Relaxed structures: I4/mmm Ca4P2O(110) on I-42d CuGaS2(101)

2 cells of Ca4P2O(110) on 3 of CuGaS2(101), with [1-10] along [11-1]; the film is strained by +1.6% and −3.4% in the plane and +0.5% along its normal. The learned potential PET-MAD placed the film on the substrate, for up to three pairs of terminations. DFT then relaxed up to 6 Å on each side of the interface, with the rest of the substrate held and the rest of the film rigid, and the same atoms of each slab alone.

The interface (48 Ca, 30 Cu, 30 Ga, 12 O, 24 P and 60 S atoms), relaxed in r2SCAN+rVV10:
204
Lattice="-2.6528 5.8653 0 -13.2638 -5.8653 0 0 0 56" pbc="T T F"
S -14.59 -0.834 6.721
S -9.284 -0.834 6.721
S -3.979 -0.834 6.721
S -11.998 -3.13 7.708
S -9.345 2.735 7.708
S -4.04 2.735 7.708
Ga -13.644 0.771 7.847
Ga -8.339 0.771 7.847
Ga -3.034 0.771 7.847
Ga -10.619 -1.472 8.401
Ga -5.313 -1.472 8.401
Ga -2.661 4.394 8.401
S -11.863 0.371 9.13
S -6.557 0.371 9.13
S -1.252 0.371 9.13
Cu -13.165 -3.69 9.59
Cu -10.512 2.175 9.59
Cu -5.207 2.175 9.59
S -14.603 -1.992 10.231
S -9.297 -1.992 10.231
S -6.644 3.873 10.231
Cu -13.297 -0.219 10.812
Cu -7.991 -0.219 10.812
Cu -2.686 -0.22 10.812
S -11.937 -4.296 11.424
S -9.284 1.569 11.424
S -3.979 1.569 11.424
Ga -10.611 -2.533 12.013
Ga -7.958 3.332 12.013
Ga -2.653 3.332 12.013
S -11.94 -0.767 12.605
S -6.634 -0.767 12.605
S -3.982 5.098 12.605
Ga -13.264 -4.866 13.196
Ga -10.611 0.999 13.196
Ga -5.306 0.999 13.196
S -9.285 -3.099 13.79
S -6.632 2.767 13.79
S -1.326 2.767 13.79
Cu -13.264 -1.333 14.379
Cu -7.958 -1.333 14.379
Cu -5.306 4.532 14.379
S -14.588 0.433 14.971
S -9.282 0.433 14.971
S -3.977 0.433 14.971
Cu -10.611 -3.666 15.562
Cu -7.958 2.199 15.562
Cu -2.653 2.199 15.562
S -11.937 -1.901 16.151
S -6.632 -1.901 16.151
S -3.979 3.964 16.151
Ga -10.611 -0.134 16.745
Ga -5.306 -0.134 16.745
Ga -2.653 5.732 16.745
S -11.94 1.633 17.337
S -6.634 1.633 17.337
S -1.329 1.633 17.337
Ga -13.264 -2.466 17.928
Ga -7.958 -2.466 17.928
Ga -5.306 3.399 17.928
S -14.59 -0.699 18.522
S -9.285 -0.699 18.522
S -3.979 -0.699 18.522
Cu -13.264 1.066 19.111
Cu -7.958 1.066 19.111
Cu -2.653 1.066 19.111
S -11.935 -3.033 19.703
S -9.282 2.832 19.703
S -3.977 2.832 19.703
Cu -10.611 -1.267 20.294
Cu -5.306 -1.267 20.294
Cu -2.653 4.599 20.294
S -11.937 0.499 20.883
S -6.632 0.499 20.883
S -1.326 0.499 20.883
Ga -13.264 -3.599 21.477
Ga -10.611 2.266 21.477
Ga -5.306 2.266 21.477
S -14.593 -1.833 22.068
S -9.287 -1.833 22.068
S -6.634 4.032 22.068
Ga -13.264 -0.067 22.66
Ga -7.958 -0.067 22.66
Ga -2.653 -0.067 22.66
S -11.937 -4.165 23.254
S -9.285 1.701 23.254
S -3.979 1.701 23.254
Cu -10.611 -2.4 23.843
Cu -7.958 3.466 23.843
Cu -2.653 3.466 23.843
S -6.637 -0.648 24.415
S -3.957 5.237 24.44
S -11.922 -0.626 24.452
Cu -5.317 1.103 24.99
Cu -13.2 -4.757 25.085
Cu -10.594 1.145 25.064
S -14.547 -2.975 25.588
S -9.295 -2.944 25.595
S -6.625 2.868 25.555
Ga -13.219 -1.237 26.242
Ga -7.979 -1.189 26.179
Ga -5.32 4.622 26.175
S -3.953 0.549 26.707
S -14.466 0.592 26.849
S -9.258 0.581 26.842
Ga -2.567 2.232 27.365
Ga -7.891 2.36 27.39
Ga -10.502 -3.47 27.469
S -6.565 -1.684 27.892
S -3.911 4.007 27.895
S -12.002 -1.827 28.113
Cu -0.201 0.086 28.192
Cu -5.607 0.337 28.174
Cu -10.975 0.138 28.25
S -9.046 -3.818 29.152
S -1.561 1.511 29.199
S -6.601 2.141 29.221
Cu -3.882 4.218 30.074
Cu -12.599 0.698 30.527
Ca -6.694 -2.419 30.625
Ca -14.072 -2.127 30.554
Cu -5.917 0.583 30.58
Ca -2.469 1.035 31.886
O -13.521 -3.726 32.073
O -8.421 2.023 32.137
Ca -6.156 3.059 32.196
P -3.437 3.978 32.168
P -4.965 -0.332 32.256
Ca -11.23 -3.02 32.384
P -12.992 -0.244 32.41
P -8.781 -1.81 32.454
Ca -10.323 0.699 32.468
Ca -12.942 -5.426 33.507
Ca -7.46 0.452 33.53
Ca -14.22 -2.503 33.783
Ca -6.346 -2.52 33.822
P -11.77 -3.121 35.336
O -14.937 -0.947 35.265
O -6.876 -0.905 35.315
Ca -4.642 0.065 35.323
P -2.078 1.152 35.288
P -6.46 2.776 35.269
Ca -3.932 3.935 35.346
Ca -9.253 -1.867 35.366
Ca -12.66 0.146 35.382
P -10.042 1.123 35.403
Ca -12.902 -5.338 36.879
Ca -14.227 -2.405 36.879
Ca -6.269 -2.405 36.879
Ca -7.597 0.527 36.879
O -13.564 -3.871 38.472
Ca -11.287 -2.844 38.472
P -8.737 -1.722 38.471
P -13.087 -0.156 38.473
P -5.128 -0.156 38.473
Ca -10.535 0.963 38.472
Ca -2.576 0.963 38.472
O -8.259 1.994 38.472
Ca -5.981 3.022 38.472
P -3.431 4.143 38.471
Ca -12.9 -5.338 40.066
Ca -14.229 -2.406 40.066
Ca -6.27 -2.406 40.066
Ca -7.595 0.527 40.066
P -11.76 -3.088 41.66
Ca -9.208 -1.97 41.659
O -14.891 -0.939 41.659
O -6.932 -0.939 41.659
Ca -12.613 0.089 41.659
Ca -4.655 0.089 41.659
P -10.063 1.21 41.658
P -2.105 1.21 41.658
P -6.455 2.777 41.66
Ca -3.903 3.896 41.659
Ca -12.902 -5.338 43.253
Ca -14.227 -2.405 43.253
Ca -6.269 -2.405 43.253
Ca -7.597 0.527 43.253
O -13.571 -3.86 44.832
Ca -11.31 -2.825 44.802
P -8.705 -1.79 44.808
P -13.074 -0.184 44.809
P -5.115 -0.184 44.809
Ca -10.544 1.022 44.801
Ca -2.586 1.022 44.801
O -8.265 2.005 44.832
Ca -6.004 3.04 44.802
P -3.4 4.075 44.808
Ca -12.864 -5.414 46.288
Ca -7.559 0.452 46.288
Ca -14.179 -2.508 46.636
Ca -6.22 -2.508 46.636
P -11.642 -3.118 47.83
Ca -9.13 -1.986 47.804
Ca -12.635 -0.009 47.805
Ca -4.677 -0.008 47.805
P -10.092 1.063 47.84
P -2.134 1.063 47.84
P -6.337 2.747 47.83
Ca -3.825 3.88 47.804
O -14.954 -0.79 48.105
O -6.996 -0.79 48.105
Ca -13.076 -4.936 49.319
Ca -7.771 0.93 49.319

The strained slab of I4/mmm Ca4P2O(110) alone (48 Ca, 12 O and 24 P atoms), relaxed in r2SCAN+rVV10:
84
Lattice="-2.6528 5.8653 0 -13.2638 -5.8653 0 0 0 32" pbc="T T F"
Ca -14.396 -2.016 6.75
Ca -6.434 -2.016 6.75
O -13.623 -3.728 7.956
O -8.316 2.137 7.956
P -8.745 -1.89 8.217
P -12.957 -0.211 8.218
P -5 -0.208 8.219
P -3.442 3.98 8.218
Ca -11.303 -2.921 8.277
Ca -10.463 0.964 8.284
Ca -2.5 0.954 8.283
Ca -5.994 2.935 8.277
Ca -12.842 -5.44 9.412
Ca -7.541 0.422 9.412
Ca -14.179 -2.489 9.772
Ca -6.215 -2.488 9.772
P -11.74 -3.125 11.246
O -14.883 -0.929 11.221
O -6.926 -0.93 11.221
P -6.433 2.739 11.247
Ca -9.213 -1.904 11.257
Ca -12.627 0.115 11.259
Ca -4.671 0.122 11.258
P -10.013 1.139 11.251
P -2.054 1.137 11.251
Ca -3.91 3.967 11.258
Ca -12.889 -5.341 12.811
Ca -14.214 -2.408 12.811
Ca -6.255 -2.408 12.811
Ca -7.584 0.525 12.811
O -13.551 -3.874 14.404
Ca -11.274 -2.846 14.404
P -8.723 -1.725 14.403
P -13.074 -0.158 14.405
P -5.115 -0.158 14.405
Ca -10.521 0.961 14.404
Ca -2.563 0.961 14.404
O -8.245 1.992 14.404
Ca -5.968 3.019 14.404
P -3.418 4.141 14.403
Ca -12.887 -5.34 15.998
Ca -14.216 -2.408 15.998
Ca -6.257 -2.408 15.998
Ca -7.582 0.525 15.998
P -11.747 -3.091 17.591
Ca -9.195 -1.972 17.591
O -14.877 -0.941 17.591
O -6.919 -0.941 17.591
Ca -12.6 0.087 17.591
Ca -4.642 0.086 17.591
P -10.05 1.208 17.59
P -2.092 1.208 17.59
P -6.442 2.775 17.591
Ca -3.89 3.893 17.591
Ca -12.889 -5.341 19.185
Ca -14.214 -2.408 19.185
Ca -6.255 -2.408 19.185
Ca -7.584 0.525 19.185
Ca -11.296 -2.828 20.734
P -8.692 -1.792 20.74
P -13.06 -0.186 20.741
P -5.102 -0.186 20.741
Ca -10.531 1.02 20.733
Ca -2.573 1.02 20.733
Ca -5.991 3.038 20.734
P -3.387 4.073 20.74
O -13.557 -3.862 20.764
O -8.252 2.003 20.764
Ca -12.851 -5.416 22.22
Ca -7.545 0.449 22.22
Ca -14.165 -2.511 22.568
Ca -6.207 -2.511 22.568
Ca -9.117 -1.988 23.736
Ca -12.622 -0.011 23.737
Ca -4.664 -0.011 23.737
Ca -3.812 3.878 23.736
P -11.629 -3.121 23.762
P -10.079 1.061 23.772
P -2.121 1.061 23.772
P -6.324 2.745 23.762
O -14.941 -0.792 24.037
O -6.983 -0.792 24.037
Ca -13.063 -4.938 25.25
Ca -7.758 0.927 25.25

The interface (48 Ca, 30 Cu, 30 Ga, 12 O, 24 P and 60 S atoms), relaxed in r2SCAN+rVV10:
204
Lattice="-2.6528 5.8653 0 -13.2638 -5.8653 0 0 0 56" pbc="T T F"
S -12.258 1.563 6.824
S -6.952 1.563 6.824
S -1.647 1.563 6.824
Cu -13.337 -5.598 7.378
Cu -10.684 0.267 7.378
Cu -5.378 0.267 7.378
Cu -13.569 -3.011 8.03
Cu -8.263 -3.011 8.03
Cu -5.611 2.854 8.03
S -14.495 -0.915 8.33
S -9.19 -0.915 8.33
S -3.884 -0.915 8.33
Ga -13.179 0.956 8.781
Ga -7.873 0.956 8.781
Ga -2.568 0.956 8.781
S -11.903 -3.18 9.487
S -9.251 2.685 9.487
S -3.945 2.685 9.487
Ga -10.619 -1.379 10.076
Ga -5.313 -1.379 10.076
Ga -2.66 4.486 10.076
S -11.946 0.38 10.661
S -6.64 0.38 10.661
S -1.335 0.38 10.661
Cu -13.263 -3.727 11.238
Cu -10.61 2.138 11.238
Cu -5.305 2.138 11.238
S -14.588 -1.967 11.837
S -9.282 -1.967 11.837
S -6.629 3.899 11.837
Cu -13.264 -0.2 12.429
Cu -7.958 -0.2 12.429
Cu -2.653 -0.2 12.429
S -11.937 -4.301 13.018
S -9.285 1.565 13.018
S -3.979 1.565 13.018
Ga -10.611 -2.533 13.612
Ga -7.958 3.332 13.612
Ga -2.653 3.332 13.612
S -11.94 -0.767 14.203
S -6.634 -0.767 14.203
S -3.982 5.098 14.203
Ga -13.264 -4.866 14.795
Ga -10.611 0.999 14.795
Ga -5.306 0.999 14.795
S -9.285 -3.099 15.388
S -6.632 2.767 15.388
S -1.326 2.767 15.388
Cu -13.264 -1.333 15.978
Cu -7.958 -1.333 15.978
Cu -5.306 4.532 15.978
S -14.588 0.433 16.569
S -9.282 0.433 16.569
S -3.977 0.433 16.569
Cu -10.611 -3.666 17.161
Cu -7.958 2.199 17.161
Cu -2.653 2.199 17.161
S -11.937 -1.901 17.75
S -6.632 -1.901 17.75
S -3.979 3.964 17.75
Ga -10.611 -0.134 18.344
Ga -5.306 -0.134 18.344
Ga -2.653 5.732 18.344
S -11.94 1.633 18.935
S -6.634 1.633 18.935
S -1.329 1.633 18.935
Ga -13.264 -2.466 19.527
Ga -7.958 -2.466 19.527
Ga -5.306 3.399 19.527
S -14.59 -0.699 20.12
S -9.285 -0.699 20.12
S -3.979 -0.699 20.12
Cu -13.264 1.066 20.709
Cu -7.958 1.066 20.709
Cu -2.653 1.066 20.709
S -11.935 -3.033 21.301
S -9.282 2.832 21.301
S -3.977 2.832 21.301
Cu -10.611 -1.267 21.892
Cu -5.306 -1.267 21.892
Cu -2.653 4.599 21.892
S -11.937 0.499 22.482
S -6.632 0.499 22.482
S -1.326 0.499 22.482
Ga -13.264 -3.599 23.075
Ga -10.611 2.266 23.075
Ga -5.306 2.266 23.075
S -14.593 -1.833 23.667
S -9.287 -1.833 23.667
S -6.634 4.032 23.667
Ga -13.273 -0.054 24.239
Ga -2.643 -0.074 24.249
Ga -7.98 -0.049 24.227
S -11.919 -4.126 24.828
S -9.329 1.686 24.871
S -3.943 1.702 24.851
Cu -7.936 3.398 25.42
Cu -10.548 -2.4 25.535
Cu -2.555 3.414 25.534
S -6.584 -0.662 25.903
S -11.936 -0.611 25.986
S -3.914 5.236 25.987
Cu -13.372 -4.605 26.511
Cu -5.245 1.058 26.616
Cu -10.732 1.238 26.681
S -6.56 2.84 27.15
S -1.357 2.889 27.44
S -9.419 -2.965 27.451
Ga -7.984 -1.204 27.587
Ga -13.306 -1.104 27.739
Ga -5.263 4.591 27.692
S -11.903 -5.091 28.206
S -9.08 0.714 28.239
S -3.974 0.413 28.391
Ga -7.687 2.433 29.108
S -6.664 -1.81 29.309
Ga -10.995 -3.324 29.443
S -11.833 -1.219 29.41
Ga -2.653 2.03 29.359
S -3.939 3.946 29.437
Ca -13.169 -5.699 30.465
Ca -8.435 -0.112 30.687
Ca -5.023 -0.377 31.009
P -6.678 2.191 31.266
P -2.425 1.037 31.627
P -11.527 -3.698 31.849
O -15.067 -1.263 31.986
Ca -12.576 -0.462 31.951
Ca -4.106 3.444 32.094
O -7.161 -1.349 32.169
Ca -8.989 -2.707 32.56
P -10.182 0.69 32.597
Ca -14.244 -2.894 33.222
Ca -8.648 3.036 33.32
Ca -15.416 0.069 33.663
Ca -7.502 0.103 33.713
O -13.626 -4.229 35.076
P -3.479 3.751 35.1
P -13.147 -0.592 35.24
Ca -2.672 0.702 35.155
O -8.064 1.747 35.191
Ca -11.387 -3.106 35.326
P -5.118 -0.524 35.307
Ca -10.637 0.646 35.299
P -8.786 -2.142 35.381
Ca -6.031 2.748 35.548
Ca -12.96 -5.699 36.766
Ca -14.289 -2.766 36.766
Ca -6.33 -2.766 36.766
Ca -7.655 0.166 36.766
P -11.82 -3.449 38.359
Ca -9.268 -2.33 38.359
O -14.951 -1.299 38.359
O -6.992 -1.299 38.359
Ca -12.673 -0.272 38.358
Ca -4.715 -0.272 38.358
P -10.123 0.85 38.358
P -2.165 0.85 38.358
P -6.515 2.416 38.359
Ca -3.963 3.535 38.359
Ca -12.962 -5.699 39.953
Ca -14.287 -2.766 39.953
Ca -6.328 -2.766 39.953
Ca -7.657 0.166 39.953
O -13.624 -4.232 41.546
Ca -11.347 -3.204 41.546
P -8.797 -2.083 41.545
P -13.147 -0.517 41.546
P -5.188 -0.516 41.546
Ca -10.595 0.603 41.546
Ca -2.636 0.603 41.546
O -8.319 1.633 41.546
Ca -6.041 2.661 41.546
P -3.491 3.782 41.545
Ca -12.96 -5.699 43.14
Ca -14.289 -2.766 43.14
Ca -6.33 -2.766 43.14
Ca -7.655 0.166 43.14
P -11.807 -3.477 44.695
Ca -9.278 -2.271 44.688
O -14.957 -1.288 44.719
O -6.999 -1.288 44.719
Ca -12.696 -0.253 44.689
Ca -4.738 -0.253 44.689
P -10.092 0.782 44.695
P -2.134 0.782 44.695
P -6.502 2.388 44.695
Ca -3.972 3.594 44.688
Ca -14.25 -2.842 46.175
Ca -8.945 3.024 46.175
Ca -15.565 0.064 46.523
Ca -7.607 0.064 46.523
Ca -11.369 -3.302 47.692
P -8.826 -2.23 47.727
P -13.029 -0.546 47.717
P -5.07 -0.546 47.717
Ca -10.517 0.587 47.691
Ca -2.559 0.587 47.691
Ca -6.063 2.563 47.692
P -3.52 3.635 47.727
O -13.688 -4.083 47.992
O -8.382 1.782 47.992
Ca -14.463 -2.364 49.205
Ca -6.504 -2.364 49.205
